Relaxed structures: amorphous As30Ge11Si11Te48

A learned potential made each cell by melting and quenching, and DFT then relaxed it at 0 K.

A cell of the glass, with its volume free (As30Ge11Si11Te48), relaxed in r2SCAN+rVV10:
100
Lattice="14.7636 0 0 0 14.7636 0 0 0 14.7636" pbc="T T T"
Te 12.821 12.961 0.082
As 10.253 12.345 0.232
Te 1.481 12.539 0.219
Te 14.396 1.995 0.8
Te 2.468 8.494 0.984
Te 10.411 9.896 1.126
Te 5.767 11.191 1.127
Ge 3.9 13.016 1.176
Te 10.238 1.043 1.453
Te 6.48 7.297 1.482
Ge 12.686 0.265 1.743
Te 12.094 4.806 1.734
Si 4.86 3.885 2.18
Te 9.634 6.013 2.223
Ge 4.676 9.111 2.27
Te 6.629 0.656 2.365
As 7.127 3.188 2.572
As 12.972 8.509 2.875
Te 3.141 2.251 3.066
As 4.125 5.893 3.241
As 0.46 4.953 3.422
Te 13.491 11.065 3.426
Te 3.328 13.567 3.709
Te 2.414 11.018 4.148
Te 9.009 11.91 4.091
As 13.209 14.455 4.114
Si 2.607 4.403 4.294
Te 0.281 7.487 4.28
As 4.597 9.64 4.716
Te 11.095 8.487 4.845
As 0.153 1.336 4.864
As 9.507 6.18 4.851
Te 7.475 7.908 4.912
Ge 5.771 5.936 5.038
As 11.007 0.31 5.188
Si 14.32 3.645 5.205
Te 7.232 3.792 5.198
Te 11.829 4.107 5.243
As 6.819 12.563 5.352
Te 7.179 0.395 5.87
Ge 12.988 11.665 5.98
Ge 10.673 12.72 5.954
Ge 2.787 8.482 6.276
Ge 12.986 7.39 6.424
As 2.981 3.935 6.608
Si 14.323 0.722 7.08
Te 3.179 0.292 7.189
Te 4.256 6.26 7.197
As 0.622 4.316 7.288
Te 0.125 13.015 7.278
Te 11.832 0.869 7.606
Si 7.498 12.03 7.572
Te 13.472 9.738 7.673
Si 5.604 0.432 7.84
Te 9.811 9.71 7.783
As 11.859 4.172 7.886
As 9.594 3.269 8.175
Te 6.94 9.642 8.152
Te 3.634 10.227 8.215
As 9.772 12.334 8.214
Te 11.018 6.691 8.401
Te 8.408 5.632 8.545
As 0.142 2.35 8.759
As 6.198 2.353 9.153
Te 5.99 13.169 9.228
Ge 2.235 1.236 9.468
As 9.212 0.255 9.993
Te 1.996 6.89 10.15
Te 14.017 7.241 10.096
Te 3.984 2.92 10.431
Si 2.707 9.354 10.449
As 10.242 2.497 10.47
Te 5.495 7.35 10.66
As 7.12 1.082 11.114
As 9.099 8.998 11.154
Te 0.769 10.767 11.223
Te 0.727 0.172 11.379
As 8.159 3.347 11.472
Te 7.959 11.351 11.567
As 11.334 9.959 11.819
Te 10.855 14.254 11.934
Te 11.033 5.599 11.996
As 4.489 9.343 12.07
Te 4.459 13.175 12.239
Si 13.436 6.248 12.359
Ge 1.955 12.822 12.416
As 6.948 6.273 12.524
Si 10.164 11.907 12.633
Te 0.043 4.157 12.713
As 8.197 8.268 13.343
As 13.028 2.266 13.351
As 3.291 7.598 13.455
Si 11.482 8.787 13.87
Te 8.514 3.47 14.09
As 10.098 6.883 14.064
Si 5.252 6.455 14.197
Te 13.844 7.926 14.212
Te 4.438 4.067 14.446
Te 5.146 0.088 14.553
Ge 11.051 3.075 14.758

A cell of the glass, with its volume free (As30Ge11Si11Te48), relaxed in r2SCAN+rVV10:
100
Lattice="14.657 0 0 0 14.657 0 0 0 14.657" pbc="T T T"
Si 5.718 10.665 0.023
As 5.847 6.859 0.293
Te 4.042 8.846 0.59
Te 0.89 3.346 0.917
Ge 8.587 3.279 0.948
Te 1.168 13.335 1.036
Te 11.364 0.729 1.108
Si 3.658 13.235 1.283
Te 4.335 1.005 1.619
Te 11.96 4.57 1.846
Ge 0.997 5.806 1.875
As 6.743 11.741 1.895
Ge 10.291 6.641 2.095
Te 6.401 4.005 2.325
Te 11.396 9.065 2.336
As 9.545 1.673 2.797
As 4.46 11.667 2.879
As 7.442 9.604 2.96
As 13.859 6.548 3.439
Te 1.202 10.117 3.357
Te 13.579 11.734 3.422
Te 3.072 5.425 3.543
Te 4.042 8.088 3.699
Si 9.617 10.166 3.773
As 10.45 12.448 3.836
Ge 10.676 3.703 3.941
Te 1.031 14.627 3.901
As 4.664 0.955 4.163
Te 9.201 5.851 4.339
Te 8.481 14.189 4.271
As 2.43 2.11 4.421
As 6.704 2.506 4.42
Ge 4.605 13.136 4.826
As 0.465 8.146 4.914
Te 0.043 4.591 4.998
Si 6.967 9.964 5.279
As 12.852 8.761 5.71
Te 12.436 14.65 5.941
Te 5.763 4.412 5.958
As 13.336 11.215 5.993
Te 12.232 3.865 6.078
Te 9.239 9.209 6.124
As 11.122 12.35 6.233
Te 6.768 12.375 6.165
Te 4.963 8.875 6.318
Te 2.584 12.964 6.444
Te 2.085 2.371 7.079
As 5.797 0.789 7.437
Te 9.535 2.333 7.604
Ge 4.587 2.88 7.741
Si 13.631 8.491 7.937
As 1.301 9.176 7.988
Si 11.618 0.858 8.161
Te 2.251 6.684 8.245
As 4.251 12.039 8.269
As 13.425 6.219 8.68
Si 7.622 1.283 8.867
Te 13.234 2.521 9.212
As 6.074 5.791 9.173
Te 7.267 10.018 9.213
Te 12.019 9.979 9.213
Te 8.419 13.597 9.283
As 4.938 14.189 9.394
Te 10.889 6.341 9.476
As 4.428 7.644 9.45
Te 14.424 13.346 9.667
As 11.758 13.811 9.912
Te 2.809 0.987 10.034
As 4.826 3.793 10.031
As 1.26 9.699 10.415
Te 2.677 11.912 10.433
Si 13.911 11.025 10.478
As 6.962 2.672 10.699
As 14.287 6.946 10.896
Si 12.352 1.109 11.116
Te 7.609 6.268 11.224
As 6.065 11.028 11.234
Te 0.925 4.686 11.467
Ge 7.387 13.149 11.647
Si 12.014 6.88 11.69
As 3.76 8.095 11.751
Te 10.101 1.997 11.892
Ge 6.238 0.758 12.112
Te 3.664 1.147 12.703
Ge 6.04 7.754 12.663
Te 14.103 0.983 12.932
Ge 2.592 6.235 12.949
Te 13.279 10.95 12.939
Te 11.307 8.903 13.068
As 7.273 9.849 13.063
Te 9.526 12.612 13.175
Te 11.563 5.097 13.44
Ge 13.965 3.611 13.48
Te 1.965 11.421 13.579
Si 9.745 0.374 13.793
As 4.415 12.48 13.811
Te 4.266 4.832 14.356
Te 9.043 6.511 14.424
Te 0.805 7.431 14.489
Te 7.403 0.932 14.621

A cell of the glass, with its volume free (As30Ge11Si11Te48), relaxed in r2SCAN+rVV10:
100
Lattice="14.7659 0 0 0 14.7659 0 0 0 14.7659" pbc="T T T"
Ge 2.703 0.547 0.017
Si 13.411 7.737 0.186
Ge 6.166 12.181 0.479
Si 13.757 1.385 0.683
As 6.94 6.79 0.784
Te 12.955 13.771 0.838
Si 9.096 3.901 1.16
Te 4.992 14.6 1.353
As 12.297 2.947 1.734
Te 1.24 1.735 1.829
Te 9.322 6.345 1.796
Si 3.707 7.186 1.866
As 10.341 13.971 1.994
As 5.374 4.114 2.566
As 3.062 5.02 2.566
Te 12.773 7.485 2.64
Te 1.615 12.068 2.567
Si 10.88 1.408 2.831
As 5.845 7.751 2.837
Te 1.729 8.469 2.79
As 0.297 6.274 3.082
As 8.837 2.61 3.167
Te 9.506 10.282 3.174
Ge 3.846 13.1 3.334
Te 7.683 14.26 3.348
Te 5.112 10.823 3.526
As 13.101 11.687 3.564
Ge 7.5 11.781 3.962
Te 4.752 2.105 4.141
Ge 11.266 13.252 4.24
As 0.089 13.362 4.248
As 6.143 5.749 4.289
Si 3.812 5.492 4.812
Te 12.121 0.892 4.951
Te 9.851 4.167 4.994
Te 9.099 8.335 5.091
Ge 0.459 5.861 5.576
Te 13.428 9.984 5.581
Te 3.381 14.306 5.587
Te 0.909 3.282 5.734
As 3.554 3.446 6.031
Te 2.623 7.09 6.379
Ge 0.022 12.029 6.382
As 7.576 11.968 6.366
Te 10.059 12.773 6.625
Te 8.132 3.101 6.935
Si 8.07 9.738 6.946
Ge 4.428 12.223 6.939
Te 13.197 6.456 7.096
As 7.112 5.527 7.207
Te 5.775 8.708 7.407
Te 13.167 13.541 7.828
Te 1.933 11.245 8.107
Te 12.293 2.604 8.319
As 5.018 4.796 8.453
As 9.537 9.696 8.845
As 4.028 1.145 8.9
Si 13.423 4.752 8.975
Te 9.069 5.897 8.963
Te 5.273 13.616 9.085
As 12.565 11.46 9.354
Te 6.075 2.674 9.577
Te 0.619 0.575 9.704
As 8.617 11.83 9.714
Si 6.23 8.199 9.827
Te 9.144 0.838 9.999
Te 0.98 4.498 10.011
Ge 1.261 12.844 10.147
As 8.526 8.044 10.364
As 10.77 12.81 10.542
As 11.082 2.48 10.645
Te 4.827 6.302 10.616
Te 0.776 8.467 10.781
Te 12.15 5.751 10.939
Si 2.862 0.722 10.96
Te 5.276 10.155 11.128
As 13.937 12.171 11.326
Ge 14.633 6.197 11.695
As 11.703 9.25 11.743
As 3.189 13.22 11.664
As 8.032 11.079 12.034
As 12.068 0.72 12.139
Si 13.989 9.924 12.123
Te 8.299 4.309 12.205
As 8.241 1.64 12.4
Te 3.457 2.254 12.883
Te 10.786 11.464 12.891
Te 7.137 13.366 12.903
Te 14.02 2.194 13.058
Ge 5.179 9.196 13.628
Te 1.318 13.486 13.601
As 10.27 1.146 13.843
Te 11.151 7.706 13.795
Te 3.908 6.948 14.076
Te 0.074 5.732 14.279
As 10.945 3.467 14.475
Te 7.648 9.114 14.492
Te 3.752 11.1 14.541
Te 6.952 3.638 14.562
Te 14.502 9.992 14.585

A cell of the glass, with its volume free (As30Ge11Si11Te48), relaxed in r2SCAN+rVV10:
100
Lattice="14.74 0 0 0 14.74 0 0 0 14.74" pbc="T T T"
Te 7.482 6.422 0.408
Te 0.997 10.408 0.369
Ge 13.104 10.431 0.481
Si 0.333 7.95 0.576
Te 11.129 0.878 0.729
Si 9.96 11.731 0.674
As 0.283 3.225 0.759
Te 5.343 4.679 0.979
Te 11.465 5.161 0.966
As 5.47 9.949 1.068
Te 9.339 9.351 1.194
Te 8.119 13.414 1.181
Te 2.564 1.971 1.264
As 12.898 8.229 1.586
As 12.06 12.265 1.74
Ge 7.609 3.38 1.969
Te 1.751 6.493 2.036
Si 6.351 11.925 2.249
As 4.38 13.262 2.329
Te 5.537 8.183 3.014
Te 10.229 1.87 3.156
Te 6.388 1.497 3.462
Ge 11.06 4.451 3.54
As 2.963 11.481 3.529
Te 13.912 9.304 3.755
Si 12.087 11.08 3.849
Te 1.976 1.277 3.905
Te 8.223 5.318 3.876
Si 4.776 10.15 4.367
Ge 4.238 2.33 4.623
Te 4.172 4.959 4.601
As 6.707 11.475 4.564
Te 9.829 10.321 4.663
Te 13.734 3.53 4.834
Te 13.616 14.592 5.271
As 3.14 12.905 5.551
As 5.604 13.462 5.561
Ge 11.731 1.744 5.686
Te 11.496 7.186 5.772
As 12.685 12.229 5.852
Te 9.028 14.265 5.909
Te 0.879 6.755 5.953
Te 8.796 3.798 6.157
Si 10.346 12.247 6.301
Ge 13.337 5.458 6.52
Te 4.312 9.102 6.6
Ge 2.772 5.027 6.794
Te 4.366 1.653 7.145
Si 9.891 5.943 7.244
Si 3.11 11.245 7.238
As 7.844 7.149 7.437
Te 1.826 2.685 7.527
Te 0.658 10.607 7.481
As 6.626 4.949 7.601
As 7.612 10.696 7.879
Ge 6.313 12.876 7.894
As 1.232 8.178 8.274
Te 11.679 2.245 8.379
Te 0.588 14.468 8.422
Te 10.025 11.34 8.66
Te 4.038 6.261 8.818
Te 7.655 0.166 8.865
As 13.225 5.28 9.013
Te 13.582 7.915 9.324
Te 4.096 12.387 9.257
As 10.759 5.347 9.407
Ge 13.629 1.34 9.84
As 7.476 4.065 9.75
Si 8.098 7.613 9.769
As 5.206 3.021 10.034
Te 6.737 9.71 10.145
As 10.435 7.721 10.224
Te 12.647 13.602 10.439
As 2.47 5.241 10.695
As 1.802 14.565 10.803
Te 1.996 9.505 11.02
Te 5.965 0.725 11.098
As 6.86 6.064 11.08
As 1.165 2.142 11.377
As 0.167 13.052 11.895
As 4.42 4.342 12.007
Si 2.144 7.221 12.098
Te 12.441 3 12.225
Te 10.827 14.233 12.477
Te 10.486 7.016 12.747
Te 12.351 10.442 12.733
Si 8.398 5.598 12.837
Te 3.394 2.151 12.97
As 10.072 11.709 13.007
Te 8.474 3.09 13.051
Te 5.824 11.729 13.075
As 3.496 10.205 13.171
As 0.151 6.608 13.325
Ge 14.541 1.973 13.405
Te 4.181 7.685 13.539
Te 14.502 14.193 14.137
Ge 10.813 3.128 14.247
As 7.265 9.14 14.307
Te 4.05 13.41 14.47
As 1.704 5.033 14.564

A cell of the glass, with its volume free (As30Ge11Si11Te48), relaxed in r2SCAN+rVV10:
100
Lattice="14.599 0 0 0 14.599 0 0 0 14.599" pbc="T T T"
Te 11.45 0.272 0.001
Te 2.068 11.311 0.07
Te 0.785 7.986 0.262
Te 10.905 4.191 0.4
As 5.264 2.476 0.531
Te 4.514 6.33 0.548
Te 2.87 3.645 0.789
As 9.265 9.583 1.004
As 13.561 6.374 1.215
As 10.192 12.877 1.217
Te 1.694 1.102 1.415
As 6.694 4.297 1.5
Te 4.91 13.233 1.863
Si 12.894 10.258 2.156
As 13.762 13.445 2.243
Te 11.691 8.05 2.544
As 5.057 1.17 2.627
As 7.505 0.76 2.859
Te 0.564 5.356 2.975
As 11.777 12.198 3.047
Ge 4.787 6.537 3.093
As 0.381 9.852 3.2
Te 7.334 7.014 3.509
Te 11.81 2.067 3.652
Te 8.184 3.169 3.707
Te 1.02 12.339 3.727
Te 8.768 11.143 3.912
Si 13.648 0.39 4.103
As 6.24 10.487 4.079
Te 1.354 1.401 4.184
Te 4.157 4.268 4.338
Te 3.313 8.303 4.327
Si 5.384 12.707 4.289
Te 12.98 5.796 4.888
Si 6.919 14.359 4.952
Ge 14.114 8.689 5.34
Si 6.313 3.559 5.411
As 12.984 3.319 5.684
Te 10.125 5.89 5.746
Si 6.818 7.032 5.966
Te 3.544 12.641 5.999
Te 8.789 13.03 6.059
Te 11.967 10.055 6.25
Te 12.773 14.278 6.379
Te 5.664 1.376 6.505
As 4.7 8.061 6.54
As 6.185 10.067 6.521
As 8.271 8.699 6.857
Te 9.784 1.964 7.008
As 7.353 4.956 7.026
Te 1.34 9.595 7.241
As 11.238 4.106 7.306
Te 1.904 5.726 7.442
As 14.595 12.664 7.387
Te 0.937 2.056 7.928
Ge 5.451 12.174 7.867
As 13.124 10.93 8.402
As 5.369 4.876 8.567
Si 0.928 7.636 8.772
Te 10.894 12.348 8.967
As 13.212 7.048 9.082
Si 7.799 7.966 9.089
Te 7.921 14.02 9.182
As 2.323 0.3 9.311
Si 1.191 4.186 9.268
Ge 8.695 1.883 9.352
As 5.536 7.23 9.48
Te 3.769 10.907 9.504
Si 0.301 13.654 9.546
Te 9.545 6.258 9.633
As 13.518 4.69 9.934
As 13.026 0.399 10.255
Te 6.558 3.231 10.315
Te 8.16 10.015 10.533
Te 2.176 7.843 10.975
Te 2.777 3.967 11.24
Te 12.572 8.416 11.238
Ge 5.871 14.03 11.216
Te 10.365 2.522 11.305
Te 0.822 11.76 11.291
As 11.78 13.1 11.309
Ge 1.99 1.481 11.427
Ge 8.327 4.962 11.705
As 5.031 11.552 11.719
Te 5.979 6.622 12.01
Ge 10.062 0.042 12.357
Ge 0.069 7.419 12.433
Te 14.224 1.163 12.48
Te 13.93 4.894 12.575
Ge 11.132 5.542 12.648
Si 2.986 12.418 12.592
Ge 7.513 8.703 12.68
Te 3.527 0.283 13.17
Te 7.748 13.877 13.216
As 14.305 12.315 13.92
Te 9.277 7.372 14.09
As 10.55 11.127 14.092
As 12.88 10.278 14.349
Te 8.357 3.145 14.422
Te 6.805 10.306 14.566

A cell of the glass, with its volume free (As30Ge11Si11Te48), relaxed in r2SCAN+rVV10:
100
Lattice="14.8023 0 0 0 14.8023 0 0 0 14.8023" pbc="T T T"
Te 14.198 7.265 0.147
Te 4.893 8.528 0.167
Te 1.427 10.911 0.174
Te 4.967 4.28 0.42
Te 11.153 13.632 0.403
Te 8.896 10.284 1.036
Ge 9.339 0.427 1.367
Te 11.799 4.127 1.461
Si 3.445 10.074 1.516
Te 0.168 0.037 1.629
As 2.635 6.881 1.785
Te 0.572 3.553 1.949
Si 10.29 6.119 1.894
As 7.252 14.063 1.941
As 4.473 12.099 2.13
Ge 0.864 12.413 2.283
As 0.354 6.191 2.388
Si 3.978 5.092 2.627
As 4.002 1.447 2.657
Si 8.112 11.98 2.751
Te 13.468 11.111 2.881
Ge 11.818 13.107 2.885
As 7.143 7.091 3.047
Te 11.541 7.997 3.025
As 6.237 2.448 3.097
Te 9.93 1.549 3.644
As 8.871 5.374 3.609
Te 2.624 8.841 3.589
Te 13.125 0.438 3.678
As 2.708 3.329 3.667
Te 6.11 10.906 3.856
As 2.752 12.255 3.907
As 7.459 0.533 4.077
As 5.336 5.957 4.364
Te 9.921 12.224 4.498
Ge 3.477 14.602 4.476
As 6.477 3.892 5.124
As 10.151 6.989 5.071
Te 8.009 8.557 5.075
Te 13.101 5.403 5.459
Te 1.618 0.838 5.992
Te 14.643 12.435 6.149
As 0.506 4.182 6.205
Te 5.423 14.137 6.196
Te 4.491 3.099 6.639
Te 0.334 9.752 6.62
Te 9.901 2.883 6.777
Te 1.528 6.552 6.797
Te 4.544 8.495 7.084
Te 11.238 9.48 7.251
Si 11.979 4.218 7.395
Te 3.822 12.246 7.476
Si 1.674 13.59 7.456
As 7.136 6.097 7.784
Te 7.685 11.225 7.982
Te 13.919 2.833 8.197
Ge 5.058 4.913 8.445
Te 10.313 14.115 8.351
Si 13.424 9.681 8.491
Ge 8.743 4.412 8.573
As 3.38 6.767 8.683
Ge 5.98 9.459 9.023
Te 10.94 5.733 9.127
As 9.738 10.195 9.308
Ge 11.723 1.262 9.55
As 13.435 11.847 9.46
Te 1.445 0.006 9.643
As 7.081 0.895 9.562
Si 11.087 12.174 9.72
Te 7.224 7.391 10.068
Te 14.093 7.869 10.138
As 2.166 10.746 10.098
As 4.727 1.507 10.198
Si 8.253 2.836 10.288
As 4.702 3.885 10.68
Te 4.388 9.806 11.118
As 10.379 2.594 11.261
Ge 1.985 12.911 11.392
Te 13.658 0.408 11.548
As 0.699 9.456 11.692
Si 13.796 11.136 11.686
Te 8.235 12.272 11.808
As 7.424 14.78 11.837
Te 6.983 4.24 11.948
As 10.829 12.698 12.034
As 9.588 0.812 12.711
Te 4.189 13.283 12.721
Ge 4.829 1.129 12.792
As 13.923 3.842 12.845
Te 10.953 6.371 12.811
Te 11.676 10.291 12.783
As 14.733 13.008 12.87
Te 2.135 1.146 13.548
Te 2.896 5.462 13.741
Te 12.716 1.733 13.883
Ge 1.238 3.491 14.082
Te 6.713 10.512 14.162
Si 12.742 5.327 14.267
Te 8.475 2.27 14.554
Te 8.906 6.642 14.67
